Relaxed structures: TiMoCu

Films of TiMoCu with (100) faces were cut to different thicknesses. Each has the bulk's composition, and bare surfaces. Indices refer to the conventional cell of the ordered crystal (P4/nmm). The in-plane lattice was held at the bulk's, and all atoms relaxed.

TiMoCu (P4/nmm), relaxed in r2SCAN+D3(BJ):
{"group": "P4/nmm", "origin": 2, "cell": {"a": 3.117, "c": 8.775}, "sites": [["Cu", "2c", 0.25, 0.25, 0.0713], ["Mo", "2c", 0.25, 0.25, 0.4135], ["Ti", "2c", 0.25, 0.25, 0.7684]]}

The (100) surface of TiMoCu (P4/nmm), 4.7 Å film, relaxed in r2SCAN:
9
Lattice="3.1359 0 0 0 8.8338 0 0 0 16.1169" pbc="T T F"
Cu 0 0.614 6.5
Ti 0 6.787 6.514
Mo 0 3.63 6.909
Ti 1.568 1.844 8.058
Mo 1.568 5.464 8.058
Cu 1.568 8.198 8.058
Mo 0 3.63 9.208
Cu 0 0.614 9.617
Ti 0 6.787 9.603

The (100) surface of TiMoCu (P4/nmm), 4.7 Å film, relaxed in PBEsol:
9
Lattice="3.1167 0 0 0 8.7607 0 0 0 16.1169" pbc="T T F"
Cu 0 0.615 6.505
Ti 0 6.72 6.515
Mo 0 3.605 6.903
Ti 1.558 1.835 8.058
Mo 1.558 5.417 8.058
Cu 1.558 8.126 8.058
Mo 0 3.605 9.214
Cu 0 0.615 9.612
Ti 0 6.72 9.602

The (100) surface of TiMoCu (P4/nmm), 4.7 Å film, relaxed in r2SCAN+D3(BJ):
9
Lattice="3.1171 0 0 0 8.7763 0 0 0 16.1169" pbc="T T F"
Cu 0 0.614 6.483
Ti 0 6.741 6.503
Mo 0 3.607 6.902
Ti 1.559 1.827 8.058
Mo 1.559 5.427 8.058
Cu 1.559 8.144 8.058
Mo 0 3.607 9.215
Cu 0 0.614 9.634
Ti 0 6.741 9.613

The (100) surface of TiMoCu (P4/nmm), 6.2 Å film, relaxed in r2SCAN:
12
Lattice="3.1359 0 0 0 8.8338 0 0 0 17.6754" pbc="T T F"
Cu 0 0.615 6.579
Mo 0 3.657 6.649
Ti 0 6.694 6.556
Ti 1.568 2.05 7.996
Mo 1.568 5.156 7.981
Cu 1.568 8.176 8.011
Cu 0 0.658 9.664
Mo 0 3.678 9.695
Ti 0 6.784 9.68
Mo 1.568 5.177 11.026
Ti 1.568 2.139 11.12
Cu 1.568 8.218 11.097

The (100) surface of TiMoCu (P4/nmm), 6.2 Å film, relaxed in PBEsol:
12
Lattice="3.1167 0 0 0 8.7607 0 0 0 17.6754" pbc="T T F"
Cu 0 0.606 6.578
Mo 0 3.62 6.65
Ti 0 6.606 6.56
Ti 1.558 2.038 7.993
Mo 1.558 5.124 8.012
Cu 1.558 8.097 8.021
Cu 0 0.663 9.655
Mo 0 3.637 9.663
Ti 0 6.723 9.683
Mo 1.558 5.141 11.026
Ti 1.558 2.154 11.116
Cu 1.558 8.155 11.097

The (100) surface of TiMoCu (P4/nmm), 6.2 Å film, relaxed in r2SCAN+D3(BJ):
12
Lattice="3.1171 0 0 0 8.7763 0 0 0 17.6754" pbc="T T F"
Ti 0 6.645 6.544
Cu 0 0.61 6.564
Mo 0 3.635 6.633
Ti 1.559 2.036 7.995
Mo 1.559 5.128 7.99
Cu 1.559 8.123 8.011
Cu 0 0.654 9.664
Mo 0 3.648 9.686
Ti 0 6.741 9.681
Mo 1.559 5.142 11.042
Ti 1.559 2.132 11.131
Cu 1.559 8.167 11.111

The (100) surface of TiMoCu (P4/nmm), 7.8 Å film, relaxed in r2SCAN:
15
Lattice="3.1359 0 0 0 8.8338 0 0 0 19.2338" pbc="T T F"
Cu 0 0.625 6.563
Mo 0 3.644 6.635
Ti 0 6.683 6.592
Ti 1.568 2.079 7.975
Mo 1.568 5.194 8.035
Cu 1.568 8.215 8.015
Cu 0 0.673 9.617
Mo 0 3.704 9.617
Ti 0 6.81 9.617
Mo 1.568 5.194 11.199
Cu 1.568 8.215 11.219
Ti 1.568 2.079 11.259
Mo 0 3.644 12.599
Ti 0 6.683 12.642
Cu 0 0.625 12.671

The (100) surface of TiMoCu (P4/nmm), 7.8 Å film, relaxed in PBEsol:
15
Lattice="3.1167 0 0 0 8.7607 0 0 0 19.2338" pbc="T T F"
Cu 0 0.629 6.563
Ti 0 6.618 6.594
Mo 0 3.616 6.662
Ti 1.558 2.058 7.985
Mo 1.558 5.159 8.048
Cu 1.558 8.144 8.023
Cu 0 0.667 9.617
Mo 0 3.668 9.617
Ti 0 6.756 9.617
Ti 1.558 2.058 11.249
Mo 1.558 5.159 11.185
Cu 1.558 8.144 11.211
Mo 0 3.616 12.572
Ti 0 6.618 12.64
Cu 0 0.629 12.67

The (100) surface of TiMoCu (P4/nmm), 7.8 Å film, relaxed in r2SCAN+D3(BJ):
15
Lattice="3.1171 0 0 0 8.7763 0 0 0 19.2338" pbc="T T F"
Cu 0 0.621 6.554
Mo 0 3.618 6.621
Ti 0 6.639 6.583
Ti 1.559 2.063 7.977
Mo 1.559 5.164 8.039
Cu 1.559 8.162 8.018
Cu 0 0.671 9.617
Mo 0 3.676 9.617
Ti 0 6.772 9.617
Mo 1.559 5.164 11.195
Cu 1.559 8.162 11.216
Ti 1.559 2.063 11.257
Mo 0 3.618 12.613
Cu 0 0.621 12.68
Ti 0 6.639 12.651
